Relaxed structures from a DFT study of AlBrCl3 adsorbed on Al-terminated Al3Ta(110)

They can include metastable forms and reference structures, such as a clean host or a free molecule. Learned potentials proposed many of the starting structures, and made any amorphous part.

A slab (Al67BrCl3Ta18), relaxed in rev-vdW-DF2 with the first 48 atoms held:
89
Lattice="10.8783 0 0 -2.7196 12.8247 0 0 0 25" pbc="T T F"
Al 1.36 2.138 6
Al 4.079 2.138 6
Al 6.799 2.138 6
Al 9.518 2.138 6
Al -1.36 6.412 6
Al 1.36 6.412 6
Al 4.079 6.412 6
Al 6.799 6.412 6
Al -1.36 10.687 6
Al 1.36 10.687 6
Al 4.079 10.687 6
Al 6.799 10.687 6
Al 0 0 7.36
Ta 2.72 0 7.36
Al 5.439 0 7.36
Ta 8.159 0 7.36
Ta 0 4.275 7.36
Al 2.72 4.275 7.36
Ta 5.439 4.275 7.36
Al 8.159 4.275 7.36
Al 0 8.55 7.36
Ta 2.72 8.55 7.36
Al 5.439 8.55 7.36
Ta 8.159 8.55 7.36
Al 1.36 2.138 8.72
Al 4.079 2.138 8.72
Al 6.799 2.138 8.72
Al 9.518 2.138 8.72
Al -1.36 6.412 8.72
Al 1.36 6.412 8.72
Al 4.079 6.412 8.72
Al 6.799 6.412 8.72
Al -1.36 10.687 8.72
Al 1.36 10.687 8.72
Al 4.079 10.687 8.72
Al 6.799 10.687 8.72
Ta 0 0 10.079
Al 2.72 0 10.079
Ta 5.439 0 10.079
Al 8.159 0 10.079
Al 0 4.275 10.079
Ta 2.72 4.275 10.079
Al 5.439 4.275 10.079
Ta 8.159 4.275 10.079
Ta 0 8.55 10.079
Al 2.72 8.55 10.079
Ta 5.439 8.55 10.079
Al 8.159 8.55 10.079
Al 1.359 2.13 11.425
Al 4.079 2.13 11.427
Al 6.798 2.143 11.393
Al 9.521 2.142 11.395
Al -1.359 6.419 11.416
Al 1.36 6.413 11.421
Al 4.079 6.406 11.416
Al 6.799 6.412 11.412
Al -1.36 10.695 11.425
Al 1.359 10.695 11.426
Al 4.077 10.683 11.395
Al 6.8 10.682 11.393
Ta 2.718 -0.001 12.848
Ta 8.159 0 12.769
Ta -0.006 4.266 12.781
Ta 5.447 4.261 12.78
Ta 2.726 8.56 12.786
Ta 8.151 8.563 12.778
Al 5.445 0 12.97
Al 10.872 0.001 12.972
Al 2.72 4.245 13.048
Al 8.16 4.299 12.987
Al 5.438 8.525 12.986
Al 0 8.581 13.047
Al 6.83 2.152 14.013
Al 9.493 2.151 14.018
Al 4.11 10.673 14.014
Al 6.769 10.672 14.011
Al 1.315 2.156 14.136
Al 4.131 2.152 14.139
Al -1.357 6.416 14.054
Al 1.36 6.412 14.058
Al 4.077 6.408 14.056
Al 6.799 6.412 14.051
Al -1.413 10.67 14.135
Al 1.412 10.673 14.138
Al 0.013 12.807 15.606
Cl 4.315 1.648 16.428
Cl -1.577 11.134 16.427
Cl 1.588 11.183 16.441
Br 1.033 1.717 16.604

A slab (Al67BrCl3Ta18), relaxed in rev-vdW-DF2 with the first 48 atoms held:
89
Lattice="10.8783 0 0 -2.7196 12.8247 0 0 0 25" pbc="T T F"
Al 1.36 2.138 6
Al 4.079 2.138 6
Al 6.799 2.138 6
Al 9.518 2.138 6
Al -1.36 6.412 6
Al 1.36 6.412 6
Al 4.079 6.412 6
Al 6.799 6.412 6
Al -1.36 10.687 6
Al 1.36 10.687 6
Al 4.079 10.687 6
Al 6.799 10.687 6
Al 0 0 7.36
Ta 2.72 0 7.36
Al 5.439 0 7.36
Ta 8.159 0 7.36
Ta 0 4.275 7.36
Al 2.72 4.275 7.36
Ta 5.439 4.275 7.36
Al 8.159 4.275 7.36
Al 0 8.55 7.36
Ta 2.72 8.55 7.36
Al 5.439 8.55 7.36
Ta 8.159 8.55 7.36
Al 1.36 2.138 8.72
Al 4.079 2.138 8.72
Al 6.799 2.138 8.72
Al 9.518 2.138 8.72
Al -1.36 6.412 8.72
Al 1.36 6.412 8.72
Al 4.079 6.412 8.72
Al 6.799 6.412 8.72
Al -1.36 10.687 8.72
Al 1.36 10.687 8.72
Al 4.079 10.687 8.72
Al 6.799 10.687 8.72
Ta 0 0 10.079
Al 2.72 0 10.079
Ta 5.439 0 10.079
Al 8.159 0 10.079
Al 0 4.275 10.079
Ta 2.72 4.275 10.079
Al 5.439 4.275 10.079
Ta 8.159 4.275 10.079
Ta 0 8.55 10.079
Al 2.72 8.55 10.079
Ta 5.439 8.55 10.079
Al 8.159 8.55 10.079
Al 1.359 2.131 11.416
Al 4.079 2.138 11.412
Al 6.799 2.144 11.416
Al 9.518 2.137 11.421
Al -1.36 6.42 11.424
Al 1.357 6.408 11.395
Al 4.08 6.407 11.394
Al 6.799 6.42 11.427
Al -1.36 10.68 11.426
Al 1.358 10.692 11.393
Al 4.082 10.692 11.395
Al 6.799 10.68 11.425
Ta 0.006 4.284 12.781
Ta 5.431 4.29 12.78
Ta 2.719 8.549 12.769
Ta 8.16 8.551 12.847
Ta 0.007 12.811 12.778
Ta 5.433 12.815 12.785
Al 5.44 0.025 12.985
Al 2.718 4.251 12.987
Al 8.158 4.305 13.048
Al 0.006 8.549 12.971
Al 5.433 8.55 12.97
Al 8.159 12.794 13.047
Al 1.385 6.399 14.018
Al 4.048 6.398 14.013
Al 1.389 10.703 14.012
Al 4.048 10.701 14.013
Al 1.357 2.133 14.055
Al 4.079 2.138 14.051
Al 6.801 2.142 14.055
Al 9.519 2.138 14.058
Al -1.315 6.395 14.134
Al 6.748 6.4 14.14
Al -1.308 10.704 14.136
Al 6.747 10.703 14.136
Al 8.145 8.569 15.605
Cl 6.561 6.914 16.429
Cl -1.144 10.233 16.427
Cl 6.572 10.201 16.438
Br -1.037 6.832 16.603

A slab (Al67BrCl3Ta18), relaxed in rev-vdW-DF2 with the first 48 atoms held:
89
Lattice="10.8783 0 0 -2.7196 12.8247 0 0 0 25" pbc="T T F"
Al 1.36 2.138 6
Al 4.079 2.138 6
Al 6.799 2.138 6
Al 9.518 2.138 6
Al -1.36 6.412 6
Al 1.36 6.412 6
Al 4.079 6.412 6
Al 6.799 6.412 6
Al -1.36 10.687 6
Al 1.36 10.687 6
Al 4.079 10.687 6
Al 6.799 10.687 6
Al 0 0 7.36
Ta 2.72 0 7.36
Al 5.439 0 7.36
Ta 8.159 0 7.36
Ta 0 4.275 7.36
Al 2.72 4.275 7.36
Ta 5.439 4.275 7.36
Al 8.159 4.275 7.36
Al 0 8.55 7.36
Ta 2.72 8.55 7.36
Al 5.439 8.55 7.36
Ta 8.159 8.55 7.36
Al 1.36 2.138 8.72
Al 4.079 2.138 8.72
Al 6.799 2.138 8.72
Al 9.518 2.138 8.72
Al -1.36 6.412 8.72
Al 1.36 6.412 8.72
Al 4.079 6.412 8.72
Al 6.799 6.412 8.72
Al -1.36 10.687 8.72
Al 1.36 10.687 8.72
Al 4.079 10.687 8.72
Al 6.799 10.687 8.72
Ta 0 0 10.079
Al 2.72 0 10.079
Ta 5.439 0 10.079
Al 8.159 0 10.079
Al 0 4.275 10.079
Ta 2.72 4.275 10.079
Al 5.439 4.275 10.079
Ta 8.159 4.275 10.079
Ta 0 8.55 10.079
Al 2.72 8.55 10.079
Ta 5.439 8.55 10.079
Al 8.159 8.55 10.079
Al 1.361 2.132 11.393
Al 4.079 2.145 11.427
Al 6.799 2.145 11.424
Al 9.516 2.133 11.396
Al -1.361 6.418 11.393
Al 1.362 6.417 11.395
Al 4.08 6.405 11.424
Al 6.798 6.405 11.426
Al -1.36 10.687 11.412
Al 1.36 10.694 11.416
Al 4.079 10.687 11.421
Al 6.798 10.681 11.416
Ta 2.711 0.014 12.78
Ta 8.164 0.009 12.78
Ta -0.001 4.274 12.769
Ta 5.439 4.276 12.847
Ta 2.714 8.54 12.785
Ta 8.166 8.536 12.779
Al 5.439 0.03 13.048
Al 2.713 4.274 12.97
Al 8.164 4.274 12.973
Al 5.439 8.518 13.047
Al 0 8.575 12.986
Al 8.157 12.8 12.987
Al 1.327 2.123 14.013
Al 9.542 2.124 14.019
Al -1.33 6.428 14.012
Al 1.328 6.426 14.013
Al 4.027 2.124 14.14
Al 6.843 2.119 14.135
Al 4.027 6.427 14.135
Al 6.852 6.429 14.137
Al -1.361 10.687 14.051
Al 1.362 10.692 14.055
Al 4.079 10.688 14.058
Al 6.795 10.683 14.054
Al 5.423 4.293 15.607
Cl 3.836 2.639 16.428
Cl 3.851 5.925 16.438
Cl 7.013 5.955 16.428
Br 7.118 2.554 16.602

A slab (Al67BrCl3Ta18), relaxed in rev-vdW-DF2 with the first 48 atoms held:
89
Lattice="10.8783 0 0 -2.7196 12.8247 0 0 0 25" pbc="T T F"
Al 1.36 2.138 6
Al 4.079 2.138 6
Al 6.799 2.138 6
Al 9.518 2.138 6
Al -1.36 6.412 6
Al 1.36 6.412 6
Al 4.079 6.412 6
Al 6.799 6.412 6
Al -1.36 10.687 6
Al 1.36 10.687 6
Al 4.079 10.687 6
Al 6.799 10.687 6
Al 0 0 7.36
Ta 2.72 0 7.36
Al 5.439 0 7.36
Ta 8.159 0 7.36
Ta 0 4.275 7.36
Al 2.72 4.275 7.36
Ta 5.439 4.275 7.36
Al 8.159 4.275 7.36
Al 0 8.55 7.36
Ta 2.72 8.55 7.36
Al 5.439 8.55 7.36
Ta 8.159 8.55 7.36
Al 1.36 2.138 8.72
Al 4.079 2.138 8.72
Al 6.799 2.138 8.72
Al 9.518 2.138 8.72
Al -1.36 6.412 8.72
Al 1.36 6.412 8.72
Al 4.079 6.412 8.72
Al 6.799 6.412 8.72
Al -1.36 10.687 8.72
Al 1.36 10.687 8.72
Al 4.079 10.687 8.72
Al 6.799 10.687 8.72
Ta 0 0 10.079
Al 2.72 0 10.079
Ta 5.439 0 10.079
Al 8.159 0 10.079
Al 0 4.275 10.079
Ta 2.72 4.275 10.079
Al 5.439 4.275 10.079
Ta 8.159 4.275 10.079
Ta 0 8.55 10.079
Al 2.72 8.55 10.079
Ta 5.439 8.55 10.079
Al 8.159 8.55 10.079
Al 1.366 2.139 11.408
Al 4.079 2.138 11.41
Al 6.792 2.136 11.408
Al 9.518 2.138 11.407
Al 1.354 6.411 11.42
Al 4.084 6.412 11.419
Al 6.803 6.411 11.426
Al 9.514 6.411 11.426
Al -1.364 10.689 11.424
Al 1.355 10.688 11.418
Al 4.085 10.689 11.421
Al 6.803 10.689 11.425
Ta 8.152 0.011 12.779
Ta 0.006 4.268 12.781
Ta 5.432 4.276 12.77
Ta 2.72 8.55 12.785
Ta 0.005 12.823 12.771
Al 0 0.018 12.916
Al 8.157 4.259 12.916
Ta 8.159 8.551 12.868
Al 5.438 0.004 13.002
Al 2.72 4.272 13.002
Al 0.012 8.548 13.019
Al 5.428 8.553 13.029
Al 4.079 2.138 14.044
Al 6.792 2.147 14.05
Al 1.365 2.131 14.051
Al 9.518 2.139 14.055
Al -1.32 6.345 14.123
Al 6.758 6.345 14.12
Al 1.376 6.402 14.068
Al 4.063 6.402 14.065
Al 1.376 10.696 14.066
Al 4.062 10.701 14.068
Al -1.32 10.754 14.117
Al 6.756 10.761 14.119
Al 8.167 8.557 15.595
Cl 8.151 5.723 16.025
Cl 8.149 11.369 16.032
Cl 6.371 8.547 16.824
Br -0.735 8.547 16.885
